Relaxed crystal structures

V5Ru2Pt3 (P4/mmm), relaxed in r2SCAN:
{"group": "P4/mmm", "cell": {"a": 2.752, "c": 19.327}, "sites": [["V", "1a", 0, 0, 0], ["V", "2g", 0, 0, 0.1992], ["V", "2g", 0, 0, 0.3752], ["Ru", "2h", 0.5, 0.5, 0.291], ["Pt", "1b", 0, 0, 0.5], ["Pt", "2h", 0.5, 0.5, 0.0972]]}

V5Ru2Pt3 (P4/mmm), relaxed in r2SCAN:
{"group": "P4/mmm", "cell": {"a": 2.768, "c": 18.368}, "sites": [["V", "1a", 0, 0, 0], ["V", "2g", 0, 0, 0.2091], ["V", "2g", 0, 0, 0.395], ["Ru", "2h", 0.5, 0.5, 0.3025], ["Pt", "1d", 0.5, 0.5, 0.5], ["Pt", "2h", 0.5, 0.5, 0.1039]]}

V5Ru2Pt3 (Cmmm), relaxed in r2SCAN:
{"group": "Cmmm", "cell": {"a": 5.985, "b": 6.711, "c": 13.923}, "sites": [["V", "4g", 0.2071, 0, 0], ["V", "8o", 0.2079, 0, 0.2057], ["V", "8o", 0.2094, 0, 0.3948], ["Ru", "8n", 0, 0.281, 0.2997], ["Pt", "4j", 0, 0.2906, 0.5], ["Pt", "8n", 0, 0.2918, 0.1002]]}

V5Ru2Pt3 (P2/m), relaxed in r2SCAN:
{"group": "P2/m", "cell": {"a": 4.409, "b": 2.797, "c": 22.699, "beta": 93.13}, "sites": [["V", "2m", 0.2601, 0, 0.0465], ["V", "2m", 0.7924, 0, 0.1485], ["V", "2m", 0.1666, 0, 0.227], ["V", "2m", 0.7045, 0, 0.3581], ["V", "2m", 0.2298, 0, 0.4321], ["Ru", "2n", 0.7634, 0.5, 0.0473], ["Ru", "2n", 0.2925, 0.5, 0.137], ["Pt", "2n", 0.6735, 0.5, 0.2485], ["Pt", "2n", 0.1959, 0.5, 0.3276], ["Pt", "2n", 0.7377, 0.5, 0.4624]]}

V5Ru2Pt3 (C2/m), relaxed in r2SCAN:
{"group": "C2/m", "cell": {"a": 6.748, "b": 5.837, "c": 14.028, "beta": 89.98}, "sites": [["V", "4g", 0, 0.2028, 0], ["V", "8j", -0.0006, 0.2021, 0.1984], ["V", "8j", -0.0019, 0.2024, 0.3973], ["Ru", "4i", 0.2814, 0, 0.1002], ["Pt", "4i", 0.2869, 0, 0.2993], ["Pt", "4i", 0.2913, 0, 0.4995], ["Ru", "4i", 0.2814, 0, 0.7005], ["Pt", "4i", 0.2872, 0, 0.9002]]}

V5Ru2Pt3 (Cmmm), relaxed in r2SCAN:
{"group": "Cmmm", "cell": {"a": 5.906, "b": 33.496, "c": 2.808}, "sites": [["V", "4g", 0.2031, 0, 0], ["V", "8p", 0.2978, 0.1046, 0], ["V", "8p", 0.201, 0.1976, 0], ["Pt", "4j", 0, 0.0599, 0.5], ["Ru", "4j", 0, 0.1444, 0.5], ["Pt", "4j", 0, 0.2584, 0.5], ["Ru", "4j", 0, 0.3431, 0.5], ["Pt", "4j", 0, 0.4568, 0.5]]}

V5Ru2Pt3 (P2/m), relaxed in r2SCAN:
{"group": "P2/m", "cell": {"a": 4.418, "b": 2.78, "c": 45.569, "beta": 92.42}, "sites": [["V", "2m", 0.1894, 0, 0.0205], ["V", "2m", 0.7095, 0, 0.0715], ["V", "2m", 0.2266, 0, 0.1177], ["V", "2m", 0.7534, 0, 0.1686], ["V", "2m", 0.122, 0, 0.2076], ["V", "2m", 0.6499, 0, 0.273], ["V", "2m", 0.1674, 0, 0.3097], ["V", "2m", 0.6965, 0, 0.3776], ["V", "2m", 0.2124, 0, 0.4138], ["V", "2m", 0.7422, 0, 0.4819], ["Ru", "2n", 0.6869, 0.5, 0.0267], ["Ru", "2n", 0.209, 0.5, 0.071], ["Ru", "2n", 0.7317, 0.5, 0.1184], ["Ru", "2n", 0.2547, 0.5, 0.163], ["Pt", "2n", 0.6278, 0.5, 0.2187], ["Pt", "2n", 0.1426, 0.5, 0.2578], ["Pt", "2n", 0.6738, 0.5, 0.3249], ["Pt", "2n", 0.1898, 0.5, 0.3621], ["Pt", "2n", 0.7192, 0.5, 0.4293], ["Pt", "2n", 0.2353, 0.5, 0.4664]]}

V5Ru2Pt3 (P21/m), relaxed in r2SCAN:
{"group": "P2_1/m", "cell": {"a": 5.342, "b": 3.943, "c": 26.453, "beta": 93.76}, "sites": [["V", "2e", 0.0094, 0.25, 0.075], ["V", "2e", 0.0574, 0.25, 0.2744], ["V", "2e", 0.1166, 0.25, 0.4729], ["V", "2e", 0.1698, 0.25, 0.6754], ["V", "2e", 0.2641, 0.25, 0.8776], ["V", "2e", 0.5222, 0.25, 0.167], ["V", "2e", 0.5859, 0.25, 0.3732], ["V", "2e", 0.6538, 0.25, 0.5774], ["V", "2e", 0.664, 0.25, 0.9746], ["V", "2e", 0.7008, 0.25, 0.7824], ["Ru", "2e", 0.0826, 0.25, 0.372], ["Ru", "2e", 0.1548, 0.25, 0.9768], ["Ru", "2e", 0.5227, 0.25, 0.0661], ["Ru", "2e", 0.7583, 0.25, 0.8845], ["Pt", "2e", 0.0234, 0.25, 0.1714], ["Pt", "2e", 0.1511, 0.25, 0.5757], ["Pt", "2e", 0.2024, 0.25, 0.7771], ["Pt", "2e", 0.5586, 0.25, 0.2712], ["Pt", "2e", 0.6171, 0.25, 0.4752], ["Pt", "2e", 0.6729, 0.25, 0.6782]]}
